Relaxed crystal structures

CdIn2Se4 (I-42m), relaxed in r2SCAN+rVV10:
{"group": "I-42m", "cell": {"a": 5.791, "c": 23.765}, "sites": [["Cd", "4e", 0, 0, 0.1258], ["In", "4c", 0, 0.5, 0], ["In", "4d", 0, 0.5, 0.25], ["Se", "8i", 0.2221, 0.2221, 0.317], ["Se", "8i", 0.2255, 0.2255, 0.5671]]}

SrHf2Se4 (Cmcm), relaxed in r2SCAN+rVV10:
{"group": "Cmcm", "cell": {"a": 3.989, "b": 12.606, "c": 13.322}, "sites": [["Sr", "4c", 0, 0.3806, 0.25], ["Hf", "8f", 0, 0.1208, 0.0599], ["Se", "4c", 0, 0.0635, 0.25], ["Se", "4b", 0, 0.5, 0], ["Se", "8f", 0, 0.2347, 0.6105]]}
